Relaxed structures from a DFT study of the aqueous cleavage of the Si-N bond of SiH(OH)2-NHSiH3 (a cluster model of silicon nitride) by H3PO4; 3 further explicit waters

They can include metastable forms and fragments. Learned potentials proposed many of the starting structures.

The reactants' complex (16 H, 1 N, 9 O, 1 P and 2 Si atoms, singlet), relaxed in B3LYP-D4 in a continuum of water:
29
pbc="F F F"
O -0.886 2.592 -0.675
Si 0.643 2.14 -0.399
O 1.089 1.917 1.139
N 0.834 0.533 -1.25
Si 0.71 0.441 -3.063
O -2.392 -0.641 1.822
P -2.401 -0.562 0.228
O -1.127 -1.152 -0.327
O -3.577 -1.581 -0.15
O -2.747 0.828 -0.231
O 0.045 0.022 2.701
O 0.889 -2.063 1.22
O 2.975 -0.938 -0.182
H -1.638 1.939 -0.503
H 1.564 3.095 -1.022
H 0.683 1.234 1.742
H 0.082 -0.117 -0.87
H -0.699 0.716 -3.4
H 1.62 1.466 -3.61
H 1.12 -0.925 -3.437
H 1.729 0.077 -0.927
H 2.335 -1.425 0.39
H -4.473 -1.24 0.012
H 0.109 -1.872 0.636
H 0.243 0.067 3.649
H -1.534 -0.33 2.231
H 0.812 -2.991 1.488
H 0.472 -0.804 2.355
H 3.523 -0.426 0.432

The products' complex (16 H, 1 N, 9 O, 1 P and 2 Si atoms, singlet), relaxed in B3LYP-D4 in a continuum of water:
29
pbc="F F F"
O -1.501 1.178 1.785
Si -1.255 -0.363 2.269
O 0.095 -0.463 3.175
N 0.237 2.196 -1.162
Si 0.64 2.315 -2.936
O 0.716 -0.387 -0.46
P -0.504 -1.285 -0.528
O -1.148 -1.35 0.942
O -1.564 -0.902 -1.513
O -0.075 -2.786 -0.795
O 2.274 -0.923 1.636
O 1.847 -3.538 0.848
O -2.499 1.525 -0.716
H -1.964 1.35 0.924
H -2.367 -0.867 3.083
H 0.969 -0.567 2.715
H 0.492 1.232 -0.796
H 0.252 3.67 -3.369
H 2.092 2.081 -3.036
H -0.157 1.259 -3.585
H 0.653 -3.117 -0.179
H -0.786 2.279 -0.989
H 0.713 2.898 -0.58
H 3.118 -0.45 1.691
H 1.833 -0.632 0.792
H 2.117 -2.674 1.24
H 1.502 -4.059 1.59
H -3.413 1.752 -0.941
H -2.316 0.63 -1.105

An intermediate (16 H, 1 N, 9 O, 1 P and 2 Si atoms, singlet), relaxed in B3LYP-D4 in a continuum of water:
29
pbc="F F F"
O 0.376 2.261 0.944
Si 0.494 1.235 -0.355
O 1.644 0.042 -0.367
N 1.935 2.479 -1.031
Si 3.171 3.035 0.159
O -0.726 -1.569 2.049
P -1.455 -0.25 1.576
O -0.859 0.125 0.189
O -2.968 -0.616 1.365
O -1.335 0.841 2.583
O -3.423 -2.712 -0.103
O 0.727 -2.578 0.117
O -1.284 -2.007 -1.637
H -0.229 1.965 1.66
H -0.248 1.512 -1.597
H 1.358 -0.87 -0.15
H 1.459 3.294 -1.436
H 2.643 4.245 0.817
H 3.437 1.95 1.119
H 4.405 3.359 -0.594
H 2.378 2.01 -1.83
H -1.261 -1.852 -2.593
H -3.17 -1.439 0.802
H 1.206 -3.418 0.183
H -4.276 -2.665 -0.563
H -0.163 -2.028 1.349
H 0.107 -2.65 -0.644
H -2.737 -2.571 -0.799
H -1.205 -1.126 -1.213

An intermediate (16 H, 1 N, 9 O, 1 P and 2 Si atoms, singlet), relaxed in B3LYP-D4 in a continuum of water:
29
pbc="F F F"
O -1.779 0.558 0.345
Si -1.232 -0.964 0.149
O -1.023 -1.591 -1.344
N -2.977 -1.734 0.323
Si -4.089 -1.587 -1.116
O 3.166 -0.346 -0.872
P 1.728 0.22 -1.255
O 0.791 -0.187 0.021
O 1.762 1.716 -1.35
O 1.194 -0.587 -2.398
O -0.311 2.771 0.027
O 4.239 1.105 1.13
O 1.697 0.816 2.209
H -1.194 1.357 0.226
H -0.659 -1.646 1.313
H -0.213 -1.311 -1.852
H -2.869 -2.73 0.559
H -3.759 -2.701 -2.021
H -3.863 -0.266 -1.726
H -5.466 -1.708 -0.592
H 3.634 0.189 -0.174
H 1.113 0.2 0.915
H -3.42 -1.321 1.156
H -0.787 3.401 -0.535
H 0.465 2.471 -0.515
H 5.015 0.734 1.581
H 4.492 2.012 0.889
H 1.704 0.175 2.937
H 2.644 0.953 1.971

A reactant or product on its own (5 H, 6 O, 1 P and 1 Si atoms, singlet), relaxed in B3LYP-D4 in a continuum of water:
13
pbc="F F F"
O -0.552 -1.969 -2.241
P -0.106 -1.269 -1.03
O -0.54 -1.933 0.343
O 1.468 -1.117 -1.008
O -0.696 0.175 -0.856
Si -0.392 1.482 0.134
O 1.17 1.205 0.547
O -1.418 1.521 1.393
H -0.293 -2.87 0.45
H 1.788 -0.457 -0.352
H -0.616 2.7 -0.639
H 1.633 1.732 1.217
H -1.447 0.8 2.043
